Relaxed structures from a DFT study of Al at the (11-21)[1-100] symmetric tilt grain boundary in hcp Ru

They can include metastable forms and reference structures, such as a clean host or a free molecule. Learned potentials proposed many of the starting structures, and made any amorphous part.

A periodic cell (AlRu159), relaxed in r2SCAN with the first 28 atoms held:
160
Lattice="9.3673 0 0 -4.6836 8.9433 0 0 0 25.8807" pbc="T T T"
Ru 2.342 2.517 0
Ru 7.025 2.517 0
Ru 0 6.989 0
Ru 4.684 6.989 0
Ru 1.033 0.376 0.723
Ru 5.717 0.376 0.723
Ru -1.309 4.848 0.723
Ru 3.375 4.848 0.723
Ru 0.158 2.822 1.337
Ru 4.842 2.822 1.337
Ru -2.184 7.294 1.337
Ru 2.5 7.294 1.337
Ru 3.35 0.806 1.944
Ru 8.034 0.806 1.944
Ru 1.008 5.278 1.944
Ru 5.692 5.278 1.944
Ru 1.333 0.806 23.937
Ru 6.017 0.806 23.937
Ru -1.008 5.278 23.937
Ru 3.675 5.278 23.937
Ru -0.158 2.822 24.543
Ru 4.526 2.822 24.543
Ru -2.5 7.294 24.543
Ru 2.184 7.294 24.543
Ru 3.65 0.376 25.157
Ru 8.334 0.376 25.157
Ru 1.309 4.848 25.157
Ru 5.992 4.848 25.157
Ru 2.496 3.23 2.604
Ru 7.181 3.229 2.604
Ru 0.155 7.702 2.607
Ru 4.839 7.701 2.607
Ru 0.971 1.206 3.247
Ru 5.653 1.205 3.25
Ru -1.371 5.674 3.247
Ru 3.312 5.676 3.247
Ru 0.189 3.66 3.886
Ru 4.872 3.658 3.887
Ru -2.154 8.133 3.883
Ru 2.53 8.132 3.883
Ru 3.31 1.633 4.535
Ru 7.989 1.632 4.549
Ru 0.966 6.101 4.541
Ru 5.65 6.101 4.538
Ru 2.526 4.076 5.187
Ru 7.208 4.077 5.19
Ru 0.183 8.538 5.193
Ru 4.868 8.549 5.188
Ru 0.97 2.048 5.833
Ru 5.652 2.047 5.834
Ru -1.37 6.521 5.826
Ru 3.311 6.51 5.831
Ru 2.522 0.013 6.468
Ru 7.206 0.011 6.467
Ru 0.182 4.481 6.473
Ru 4.864 4.486 6.467
Ru 3.308 2.444 7.12
Ru 8.005 2.446 7.095
Ru 0.971 6.927 7.101
Ru 5.646 6.934 7.102
Ru -2.161 4.921 7.744
Ru 0.185 0.413 7.755
Ru 4.865 0.415 7.75
Ru 2.527 4.894 7.75
Ru 0.971 2.859 8.389
Ru 5.632 2.86 8.398
Ru -1.381 7.317 8.412
Ru 3.314 7.328 8.398
Ru 0.188 5.337 9.045
Ru 2.531 0.832 9.054
Ru 7.211 0.804 9.059
Ru 4.884 5.309 9.053
Al -1.369 3.306 9.674
Ru 3.327 3.292 9.694
Ru -3.716 7.765 9.689
Ru 0.975 7.766 9.693
Ru 0.148 1.242 10.343
Ru 4.838 1.256 10.335
Ru 2.496 5.739 10.33
Ru -2.19 5.76 10.338
Ru 1.034 3.695 11.014
Ru 5.674 3.667 10.988
Ru -1.33 8.168 11.002
Ru 3.339 8.173 10.995
Ru 2.497 1.665 11.597
Ru 7.18 1.689 11.586
Ru 4.843 6.138 11.591
Ru 0.173 6.166 11.581
Ru 3.372 4.111 12.205
Ru -3.639 8.58 12.225
Ru 1.057 8.595 12.242
Ru -1.221 4.123 12.267
Ru -0.017 1.934 12.962
Ru 4.625 1.957 12.976
Ru -2.374 6.421 12.957
Ru 2.322 6.422 12.959
Ru 6.016 4.06 13.649
Ru 1.3 4.073 13.661
Ru -1.033 8.541 13.667
Ru 3.661 8.538 13.674
Ru 2.194 1.629 14.267
Ru 6.855 1.605 14.258
Ru -0.164 6.091 14.269
Ru 4.534 6.084 14.263
Ru -1.022 3.639 14.882
Ru 3.684 3.645 14.898
Ru -3.353 8.114 14.883
Ru 1.328 8.108 14.89
Ru -2.503 5.692 15.547
Ru 2.181 5.691 15.546
Ru -0.166 1.222 15.553
Ru 4.52 1.22 15.552
Ru 1.377 3.247 16.186
Ru 6.055 3.241 16.177
Ru -0.973 7.717 16.192
Ru 3.713 7.717 16.188
Ru 2.15 0.796 16.828
Ru 6.837 0.796 16.827
Ru -0.19 5.265 16.825
Ru 4.495 5.272 16.832
Ru -0.968 2.829 17.484
Ru 3.715 2.83 17.479
Ru -3.31 7.3 17.48
Ru 1.373 7.301 17.482
Ru -0.185 0.388 18.131
Ru 4.498 0.388 18.132
Ru -2.527 4.86 18.128
Ru 2.156 4.862 18.13
Ru 1.37 2.423 18.772
Ru 6.055 2.423 18.772
Ru -0.97 6.893 18.773
Ru 3.712 6.895 18.775
Ru -0.182 4.457 19.41
Ru 4.501 4.456 19.409
Ru -2.524 8.928 19.41
Ru 2.159 8.929 19.411
Ru -0.971 2.022 20.048
Ru 3.712 2.023 20.048
Ru -3.313 6.494 20.047
Ru 1.37 6.494 20.047
Ru 2.156 4.054 20.692
Ru 6.84 4.055 20.692
Ru -0.186 8.526 20.692
Ru 4.498 8.525 20.693
Ru 1.375 1.614 21.343
Ru 6.057 1.614 21.341
Ru -0.967 6.086 21.342
Ru 3.717 6.085 21.342
Ru -0.189 3.645 21.994
Ru 4.495 3.646 21.994
Ru -2.53 8.117 21.995
Ru 2.153 8.118 21.994
Ru 3.711 1.195 22.633
Ru 8.395 1.195 22.633
Ru 1.369 5.667 22.633
Ru 6.053 5.667 22.632
Ru 2.186 3.223 23.273
Ru 6.869 3.223 23.273
Ru -0.157 7.695 23.273
Ru 4.527 7.694 23.273

A slab (AlRu159, net moment 3.4 μB), relaxed in r2SCAN with the first 28 atoms held:
160
Lattice="9.3673 0 0 -4.6836 8.9433 0 0 0 37.85" pbc="T T F"
Ru 1.324 0.808 16.659
Ru 6.008 0.808 16.659
Ru -1.018 5.279 16.659
Ru 3.666 5.279 16.659
Ru -0.171 2.824 17.26
Ru 4.512 2.824 17.26
Ru -2.513 7.295 17.26
Ru 2.17 7.295 17.26
Ru 3.639 0.375 17.881
Ru 8.323 0.375 17.881
Ru 1.298 4.847 17.881
Ru 5.981 4.847 17.881
Ru 2.342 2.521 18.608
Ru 7.025 2.521 18.608
Ru 0 6.993 18.608
Ru 4.683 6.993 18.608
Ru 1.017 0.392 19.326
Ru 5.701 0.392 19.326
Ru -1.324 4.863 19.326
Ru 3.359 4.863 19.326
Ru 0.151 2.844 19.934
Ru 4.834 2.844 19.934
Ru -2.191 7.316 19.934
Ru 2.492 7.316 19.934
Ru 3.34 0.829 20.549
Ru 8.024 0.829 20.549
Ru 0.998 5.301 20.549
Ru 5.682 5.301 20.549
Al 1.328 4.026 6.522
Ru 6.054 4.052 6.48
Ru -0.973 8.516 6.495
Ru 3.729 8.536 6.487
Ru 2.148 1.611 7.04
Ru 6.827 1.6 7.04
Ru -0.188 6.107 7.05
Ru 4.494 6.12 7.061
Ru -0.998 3.658 7.643
Ru 3.757 3.682 7.618
Ru -3.293 8.136 7.624
Ru 1.373 8.129 7.606
Ru -0.181 1.212 8.247
Ru 4.501 1.206 8.221
Ru -2.52 5.693 8.221
Ru 2.174 5.721 8.249
Ru 6.023 3.257 8.894
Ru -0.993 7.727 8.923
Ru 3.696 7.744 8.928
Ru 1.341 3.236 8.968
Ru 2.138 0.815 9.537
Ru 6.819 0.818 9.541
Ru -0.196 5.283 9.543
Ru 4.489 5.297 9.543
Ru -0.98 2.842 10.192
Ru 3.704 2.852 10.184
Ru -3.318 7.309 10.2
Ru 1.362 7.319 10.206
Ru -0.198 0.407 10.846
Ru 4.485 0.396 10.836
Ru -2.541 4.877 10.839
Ru 2.145 4.887 10.837
Ru 1.368 2.438 11.491
Ru 6.047 2.435 11.503
Ru -0.978 6.899 11.495
Ru 3.705 6.91 11.501
Ru 2.15 -0.001 12.136
Ru 6.831 -0.001 12.133
Ru -0.194 4.466 12.128
Ru 4.488 4.465 12.127
Ru -0.984 2.031 12.771
Ru 3.705 2.031 12.765
Ru -3.324 6.501 12.768
Ru 1.362 6.502 12.768
Ru 2.147 4.062 13.415
Ru 6.829 4.063 13.413
Ru -0.197 8.533 13.41
Ru 4.49 8.535 13.413
Ru 1.364 1.623 14.061
Ru 6.047 1.619 14.064
Ru -0.978 6.091 14.065
Ru 3.706 6.091 14.065
Ru -0.199 3.65 14.713
Ru 4.485 3.651 14.714
Ru -2.542 8.124 14.713
Ru 2.144 8.123 14.717
Ru 3.701 1.199 15.352
Ru 8.385 1.2 15.353
Ru 1.358 5.67 15.354
Ru 6.043 5.668 15.355
Ru 2.176 3.227 15.993
Ru 6.862 3.226 15.996
Ru -0.165 7.698 15.995
Ru 4.519 7.699 15.997
Ru 2.49 3.248 21.212
Ru 7.174 3.248 21.212
Ru 0.148 7.72 21.212
Ru 4.832 7.72 21.212
Ru 5.645 1.222 21.85
Ru -1.38 5.693 21.85
Ru 3.304 5.693 21.85
Ru 0.961 1.222 21.85
Ru 0.177 3.672 22.487
Ru 4.861 3.672 22.487
Ru -2.165 8.143 22.486
Ru 2.519 8.143 22.486
Ru 3.298 1.64 23.141
Ru 7.982 1.64 23.141
Ru 0.956 6.112 23.141
Ru 5.64 6.112 23.141
Ru 2.517 4.081 23.789
Ru 7.201 4.081 23.788
Ru 0.175 8.552 23.789
Ru 4.859 8.552 23.789
Ru 0.957 2.053 24.435
Ru 5.641 2.053 24.435
Ru -1.385 6.525 24.435
Ru 3.299 6.524 24.435
Ru 2.515 0.02 25.076
Ru 7.198 0.02 25.076
Ru 0.173 4.492 25.076
Ru 4.856 4.492 25.076
Ru 3.3 2.456 25.716
Ru 7.983 2.456 25.716
Ru 0.958 6.927 25.716
Ru 5.642 6.927 25.716
Ru 0.176 0.423 26.351
Ru 4.86 0.423 26.351
Ru -2.166 4.894 26.351
Ru 2.518 4.894 26.351
Ru 0.955 2.869 27.009
Ru 5.639 2.869 27.009
Ru -1.387 7.341 27.009
Ru 3.297 7.341 27.009
Ru 2.52 0.831 27.649
Ru 7.203 0.831 27.649
Ru 0.178 5.303 27.649
Ru 4.861 5.303 27.649
Ru -1.389 3.279 28.304
Ru 3.294 3.28 28.304
Ru -3.731 7.751 28.304
Ru 0.953 7.751 28.304
Ru 0.163 1.25 28.927
Ru 4.847 1.25 28.927
Ru -2.178 5.721 28.927
Ru 2.505 5.721 28.927
Ru 0.974 3.682 29.625
Ru 5.657 3.681 29.625
Ru -1.368 8.153 29.625
Ru 3.316 8.153 29.625
Ru 2.541 1.672 30.236
Ru 7.225 1.672 30.236
Ru 0.199 6.144 30.236
Ru 4.883 6.144 30.236
Ru -1.375 4.098 30.796
Ru 3.309 4.098 30.796
Ru -3.717 8.57 30.795
Ru 0.967 8.57 30.795
Ru 0.185 2.038 31.352
Ru 4.869 2.038 31.352
Ru -2.157 6.51 31.352
Ru 2.527 6.51 31.352

A slab (AlRu160, net moment 3.3 μB), relaxed in r2SCAN with the first 28 atoms held:
161
Lattice="9.3673 0 0 -4.6836 8.9433 0 0 0 37.85" pbc="T T F"
Ru 1.324 0.808 16.659
Ru 6.008 0.808 16.659
Ru -1.018 5.279 16.659
Ru 3.666 5.279 16.659
Ru -0.171 2.824 17.26
Ru 4.512 2.824 17.26
Ru -2.513 7.295 17.26
Ru 2.17 7.295 17.26
Ru 3.639 0.375 17.881
Ru 8.323 0.375 17.881
Ru 1.298 4.847 17.881
Ru 5.981 4.847 17.881
Ru 2.342 2.521 18.608
Ru 7.025 2.521 18.608
Ru 0 6.993 18.608
Ru 4.683 6.993 18.608
Ru 1.017 0.392 19.326
Ru 5.701 0.392 19.326
Ru -1.324 4.863 19.326
Ru 3.359 4.863 19.326
Ru 0.151 2.844 19.934
Ru 4.834 2.844 19.934
Ru -2.191 7.316 19.934
Ru 2.492 7.316 19.934
Ru 3.34 0.829 20.549
Ru 8.024 0.829 20.549
Ru 0.998 5.301 20.549
Ru 5.682 5.301 20.549
Al -0.163 1.998 5.855
Ru 1.367 4.058 6.449
Ru 6.013 4.032 6.479
Ru -0.954 8.53 6.492
Ru 3.721 8.52 6.459
Ru 2.147 1.613 7.023
Ru 6.824 1.621 7.021
Ru -0.18 6.105 7.055
Ru 4.485 6.122 7.056
Ru -0.986 3.703 7.619
Ru 3.707 3.667 7.595
Ru -3.293 8.13 7.631
Ru 1.387 8.146 7.601
Ru 4.515 1.21 8.244
Ru -2.532 5.693 8.218
Ru 2.178 5.713 8.246
Ru -0.177 1.188 8.291
Ru 1.356 3.264 8.899
Ru 6.039 3.258 8.906
Ru -0.993 7.734 8.92
Ru 3.696 7.723 8.93
Ru 2.142 0.817 9.542
Ru 6.83 0.822 9.539
Ru 4.486 5.283 9.544
Ru -0.198 5.299 9.557
Ru -0.973 2.846 10.199
Ru 3.702 2.835 10.196
Ru -3.316 7.313 10.196
Ru 1.367 7.313 10.197
Ru 4.486 0.404 10.845
Ru -2.538 4.882 10.838
Ru 2.143 4.876 10.833
Ru -0.198 0.407 10.852
Ru 1.363 2.438 11.494
Ru 6.048 2.435 11.492
Ru -0.979 6.907 11.503
Ru 3.704 6.904 11.502
Ru -0.194 4.468 12.132
Ru 4.489 4.466 12.127
Ru -2.533 8.941 12.133
Ru 2.148 8.939 12.132
Ru -0.984 2.031 12.771
Ru 3.705 2.03 12.767
Ru -3.323 6.501 12.767
Ru 1.362 6.503 12.767
Ru 2.147 4.062 13.411
Ru 6.829 4.062 13.41
Ru -0.195 8.535 13.416
Ru 4.49 8.534 13.414
Ru 1.363 1.621 14.064
Ru 6.047 1.62 14.064
Ru -0.979 6.09 14.065
Ru 3.706 6.091 14.063
Ru 4.485 3.65 14.715
Ru -0.199 3.651 14.715
Ru -2.541 8.123 14.715
Ru 2.143 8.122 14.716
Ru 3.7 1.198 15.355
Ru 8.385 1.199 15.354
Ru 1.36 5.67 15.352
Ru 6.043 5.67 15.354
Ru 2.177 3.227 15.994
Ru 6.862 3.226 15.996
Ru -0.164 7.698 15.995
Ru 4.519 7.697 15.997
Ru 2.49 3.248 21.213
Ru 7.174 3.248 21.212
Ru 0.148 7.72 21.213
Ru 4.832 7.72 21.213
Ru 0.961 1.222 21.85
Ru -1.38 5.693 21.85
Ru 3.304 5.693 21.85
Ru 5.645 1.222 21.85
Ru 0.177 3.672 22.486
Ru 4.861 3.672 22.487
Ru -2.165 8.143 22.487
Ru 2.519 8.143 22.487
Ru 3.298 1.64 23.141
Ru 7.982 1.64 23.141
Ru 0.957 6.112 23.141
Ru 5.64 6.111 23.141
Ru 2.517 4.081 23.789
Ru 7.201 4.081 23.789
Ru 0.175 8.552 23.789
Ru 4.859 8.552 23.789
Ru 0.957 2.053 24.435
Ru 5.641 2.053 24.435
Ru -1.385 6.524 24.435
Ru 3.299 6.524 24.435
Ru 2.515 0.02 25.076
Ru 7.198 0.02 25.076
Ru 0.173 4.492 25.076
Ru 4.856 4.492 25.076
Ru 3.3 2.456 25.716
Ru 7.984 2.456 25.716
Ru 0.958 6.927 25.716
Ru 5.642 6.927 25.716
Ru 0.176 0.423 26.351
Ru 4.86 0.423 26.351
Ru -2.165 4.894 26.351
Ru 2.518 4.894 26.351
Ru 0.955 2.869 27.009
Ru 5.639 2.869 27.009
Ru -1.387 7.341 27.009
Ru 3.297 7.341 27.009
Ru 2.52 0.831 27.649
Ru 7.203 0.831 27.649
Ru 0.178 5.302 27.649
Ru 4.861 5.302 27.65
Ru -1.389 3.279 28.304
Ru 3.294 3.279 28.304
Ru -3.731 7.751 28.304
Ru 0.953 7.751 28.304
Ru 0.164 1.25 28.927
Ru 4.847 1.25 28.927
Ru -2.178 5.721 28.927
Ru 2.505 5.721 28.927
Ru 0.974 3.681 29.625
Ru 5.657 3.681 29.625
Ru -1.368 8.153 29.625
Ru 3.316 8.153 29.625
Ru 2.541 1.672 30.236
Ru 7.225 1.672 30.236
Ru 0.2 6.144 30.236
Ru 4.883 6.144 30.236
Ru -1.375 4.098 30.796
Ru 3.309 4.098 30.796
Ru -3.717 8.57 30.795
Ru 0.967 8.57 30.795
Ru 0.185 2.038 31.352
Ru 4.869 2.038 31.352
Ru -2.157 6.509 31.352
Ru 2.527 6.51 31.352

A slab (AlRu160, net moment 2.7 μB), relaxed in r2SCAN with the first 28 atoms held:
161
Lattice="9.3673 0 0 -4.6836 8.9433 0 0 0 37.85" pbc="T T F"
Ru 1.324 0.808 16.659
Ru 6.008 0.808 16.659
Ru -1.018 5.279 16.659
Ru 3.666 5.279 16.659
Ru -0.171 2.824 17.26
Ru 4.512 2.824 17.26
Ru -2.513 7.295 17.26
Ru 2.17 7.295 17.26
Ru 3.639 0.375 17.881
Ru 8.323 0.375 17.881
Ru 1.298 4.847 17.881
Ru 5.981 4.847 17.881
Ru 2.342 2.521 18.608
Ru 7.025 2.521 18.608
Ru 0 6.993 18.608
Ru 4.683 6.993 18.608
Ru 1.017 0.392 19.326
Ru 5.701 0.392 19.326
Ru -1.324 4.863 19.326
Ru 3.359 4.863 19.326
Ru 0.151 2.844 19.934
Ru 4.834 2.844 19.934
Ru -2.191 7.316 19.934
Ru 2.492 7.316 19.934
Ru 3.34 0.829 20.549
Ru 8.024 0.829 20.549
Ru 0.998 5.301 20.549
Ru 5.682 5.301 20.549
Ru 1.373 4.048 6.498
Ru 6.057 4.047 6.498
Ru -0.969 8.519 6.498
Ru 3.716 8.52 6.498
Ru 2.156 1.637 7.053
Ru 6.84 1.637 7.053
Ru -0.186 6.109 7.053
Ru 4.497 6.109 7.053
Ru -0.954 3.683 7.613
Ru 3.73 3.683 7.613
Ru -3.296 8.154 7.612
Ru 1.388 8.154 7.612
Ru -0.179 1.22 8.224
Ru 4.504 1.22 8.223
Ru -2.521 5.691 8.223
Ru 2.163 5.692 8.224
Ru 1.352 3.259 8.922
Ru 6.036 3.259 8.922
Ru -0.989 7.731 8.922
Ru 3.694 7.731 8.922
Ru 2.14 0.817 9.546
Ru 6.824 0.818 9.546
Ru -0.201 5.289 9.546
Ru 4.482 5.289 9.546
Ru -0.976 2.84 10.2
Ru 3.708 2.84 10.2
Ru -3.318 7.312 10.2
Ru 1.366 7.312 10.2
Ru -0.197 0.407 10.841
Ru 4.486 0.407 10.841
Ru -2.539 4.878 10.841
Ru 2.144 4.878 10.841
Ru 1.364 2.434 11.5
Ru 6.047 2.434 11.5
Ru -0.978 6.906 11.5
Ru 3.705 6.906 11.5
Ru -0.194 4.467 12.13
Ru 4.49 4.467 12.13
Ru -2.536 8.939 12.13
Ru 2.148 8.939 12.13
Ru -0.981 2.031 12.766
Ru 3.703 2.031 12.766
Ru -3.322 6.503 12.766
Ru 1.361 6.503 12.767
Ru 2.146 4.063 13.412
Ru 6.83 4.063 13.412
Ru -0.196 8.534 13.412
Ru 4.488 8.534 13.412
Ru 1.364 1.619 14.065
Ru 6.048 1.619 14.065
Ru -0.978 6.091 14.065
Ru 3.706 6.091 14.066
Ru -0.199 3.651 14.716
Ru 4.484 3.651 14.716
Ru -2.541 8.122 14.716
Ru 2.142 8.122 14.716
Ru 3.701 1.198 15.355
Ru 8.385 1.198 15.354
Ru 1.359 5.67 15.355
Ru 6.043 5.67 15.354
Ru 2.178 3.226 15.995
Ru 6.861 3.227 15.995
Ru -0.164 7.698 15.995
Ru 4.519 7.698 15.996
Ru 2.489 3.248 21.213
Ru 7.174 3.247 21.212
Ru 0.146 7.717 21.21
Ru 4.831 7.719 21.212
Ru 0.962 1.22 21.85
Ru -1.382 5.693 21.85
Ru 5.645 1.221 21.853
Ru 3.303 5.692 21.851
Ru 0.176 3.669 22.487
Ru 4.86 3.671 22.488
Ru -2.164 8.144 22.487
Ru 2.519 8.144 22.489
Ru 3.299 1.64 23.144
Ru 7.982 1.64 23.144
Ru 0.957 6.111 23.142
Ru 5.642 6.11 23.138
Ru 2.518 4.078 23.79
Ru 7.2 4.078 23.789
Ru 0.173 8.555 23.791
Ru 4.857 8.55 23.791
Ru 5.643 2.05 24.434
Ru 0.957 2.051 24.434
Ru -1.383 6.519 24.431
Ru 3.298 6.522 24.433
Ru 2.51 0.021 25.068
Ru 7.2 0.018 25.076
Ru 0.172 4.486 25.074
Ru 4.858 4.49 25.075
Ru 3.3 2.456 25.719
Ru 7.981 2.45 25.723
Ru 0.957 6.928 25.714
Ru 5.643 6.928 25.711
Ru 0.176 0.423 26.35
Ru 4.865 0.426 26.364
Ru -2.167 4.891 26.354
Ru 2.518 4.889 26.354
Ru 0.952 2.868 27.016
Ru 5.64 2.878 27.021
Ru -1.385 7.334 26.983
Ru 3.294 7.329 27.013
Ru 2.515 0.833 27.643
Ru 4.855 5.315 27.643
Ru 7.198 0.83 27.669
Ru 0.176 5.297 27.658
Ru -1.381 3.274 28.315
Ru 3.299 3.273 28.306
Ru -3.733 7.742 28.3
Ru 0.957 7.744 28.3
Ru 4.841 1.232 28.896
Ru -2.179 5.719 28.905
Ru 2.5 5.718 28.919
Ru 0.168 1.236 28.963
Ru 0.973 3.668 29.631
Ru 5.666 3.709 29.611
Ru -1.393 8.133 29.573
Ru 3.326 8.132 29.602
Ru 2.504 1.636 30.214
Ru 7.241 1.642 30.238
Ru 0.192 6.115 30.222
Ru 4.879 6.131 30.259
Ru -1.377 4.121 30.798
Ru 3.293 4.133 30.798
Ru -3.707 8.549 30.828
Ru 0.858 8.542 30.859
Ru 2.518 6.546 31.349
Ru 0.155 2.016 31.39
Al 4.841 2.09 31.396
Ru -2.158 6.52 31.377
Ru -1.294 8.902 31.986

A slab (Ru160, net moment 3.4 μB), relaxed in r2SCAN with the first 28 atoms held:
160
Lattice="9.3673 0 0 -4.6836 8.9433 0 0 0 37.85" pbc="T T F"
Ru 1.324 0.808 16.659
Ru 6.008 0.808 16.659
Ru -1.018 5.279 16.659
Ru 3.666 5.279 16.659
Ru -0.171 2.824 17.26
Ru 4.512 2.824 17.26
Ru -2.513 7.295 17.26
Ru 2.17 7.295 17.26
Ru 3.639 0.375 17.881
Ru 8.323 0.375 17.881
Ru 1.298 4.847 17.881
Ru 5.981 4.847 17.881
Ru 2.342 2.521 18.608
Ru 7.025 2.521 18.608
Ru 0 6.993 18.608
Ru 4.683 6.993 18.608
Ru 1.017 0.392 19.326
Ru 5.701 0.392 19.326
Ru -1.324 4.863 19.326
Ru 3.359 4.863 19.326
Ru 0.151 2.844 19.934
Ru 4.834 2.844 19.934
Ru -2.191 7.316 19.934
Ru 2.492 7.316 19.934
Ru 3.34 0.829 20.549
Ru 8.024 0.829 20.549
Ru 0.998 5.301 20.549
Ru 5.682 5.301 20.549
Ru 1.371 4.047 6.491
Ru 6.056 4.046 6.498
Ru -0.971 8.518 6.491
Ru 3.716 8.524 6.496
Ru 2.156 1.632 7.058
Ru 6.841 1.635 7.053
Ru -0.185 6.102 7.057
Ru 4.497 6.111 7.053
Ru -0.96 3.683 7.615
Ru 3.737 3.682 7.614
Ru -3.3 8.154 7.613
Ru 1.391 8.153 7.611
Ru -0.179 1.221 8.227
Ru 4.506 1.219 8.22
Ru -2.523 5.693 8.223
Ru 2.166 5.69 8.224
Ru 1.351 3.259 8.921
Ru 6.036 3.26 8.922
Ru -0.99 7.73 8.921
Ru 3.695 7.732 8.923
Ru 2.14 0.817 9.547
Ru 6.824 0.817 9.546
Ru -0.202 5.289 9.547
Ru 4.482 5.289 9.546
Ru -0.977 2.84 10.201
Ru 3.708 2.84 10.2
Ru -3.319 7.312 10.201
Ru 1.366 7.311 10.199
Ru -0.197 0.407 10.841
Ru 4.487 0.406 10.841
Ru -2.539 4.879 10.841
Ru 2.145 4.877 10.84
Ru 1.364 2.434 11.499
Ru 6.047 2.433 11.5
Ru -0.978 6.906 11.499
Ru 3.705 6.906 11.5
Ru -0.194 4.467 12.131
Ru 4.49 4.467 12.13
Ru -2.536 8.939 12.131
Ru 2.148 8.939 12.13
Ru -0.981 2.031 12.766
Ru 3.703 2.031 12.766
Ru -3.322 6.503 12.767
Ru 1.361 6.502 12.767
Ru 2.146 4.062 13.412
Ru 6.83 4.063 13.412
Ru -0.196 8.534 13.412
Ru 4.488 8.534 13.413
Ru 1.364 1.619 14.066
Ru 6.048 1.619 14.066
Ru -0.978 6.091 14.065
Ru 3.706 6.091 14.065
Ru -0.199 3.65 14.716
Ru 4.484 3.65 14.715
Ru -2.541 8.122 14.716
Ru 2.143 8.122 14.716
Ru 3.701 1.198 15.355
Ru 8.385 1.198 15.355
Ru 1.359 5.67 15.354
Ru 6.043 5.67 15.355
Ru 2.177 3.226 15.995
Ru 6.861 3.226 15.995
Ru -0.164 7.698 15.995
Ru 4.519 7.698 15.995
Ru 2.49 3.248 21.212
Ru 7.174 3.248 21.212
Ru 0.148 7.719 21.212
Ru 4.832 7.719 21.212
Ru 0.962 1.221 21.85
Ru 5.645 1.221 21.85
Ru -1.38 5.693 21.85
Ru 3.304 5.693 21.85
Ru 0.177 3.672 22.487
Ru 4.861 3.672 22.487
Ru -2.165 8.143 22.487
Ru 2.519 8.143 22.487
Ru 3.298 1.64 23.141
Ru 7.982 1.64 23.141
Ru 0.957 6.111 23.141
Ru 5.64 6.111 23.141
Ru 2.517 4.081 23.789
Ru 7.201 4.081 23.789
Ru 0.175 8.552 23.789
Ru 4.859 8.552 23.789
Ru 0.957 2.053 24.435
Ru 5.641 2.053 24.435
Ru -1.385 6.524 24.435
Ru 3.299 6.524 24.435
Ru 2.515 0.02 25.076
Ru 7.198 0.02 25.076
Ru 0.173 4.492 25.076
Ru 4.857 4.492 25.076
Ru 3.3 2.455 25.716
Ru 7.984 2.455 25.716
Ru 0.958 6.927 25.716
Ru 5.642 6.927 25.716
Ru 0.176 0.423 26.351
Ru 4.86 0.423 26.351
Ru -2.165 4.894 26.351
Ru 2.518 4.894 26.351
Ru 0.955 2.869 27.009
Ru 5.639 2.869 27.009
Ru -1.387 7.341 27.009
Ru 3.297 7.341 27.009
Ru 2.52 0.831 27.649
Ru 7.203 0.831 27.649
Ru 0.178 5.302 27.649
Ru 4.861 5.302 27.649
Ru -1.389 3.279 28.304
Ru 3.295 3.279 28.304
Ru -3.731 7.751 28.304
Ru 0.953 7.751 28.304
Ru 0.164 1.25 28.927
Ru 4.847 1.25 28.927
Ru -2.178 5.721 28.927
Ru 2.505 5.721 28.927
Ru 0.974 3.681 29.625
Ru 5.658 3.681 29.625
Ru -1.368 8.153 29.625
Ru 3.316 8.153 29.625
Ru 2.541 1.672 30.236
Ru 7.225 1.672 30.236
Ru 0.199 6.144 30.236
Ru 4.883 6.144 30.236
Ru -1.375 4.098 30.796
Ru 3.309 4.098 30.796
Ru -3.717 8.57 30.796
Ru 0.967 8.57 30.796
Ru 0.185 2.038 31.352
Ru 4.869 2.038 31.352
Ru -2.157 6.509 31.352
Ru 2.527 6.509 31.352
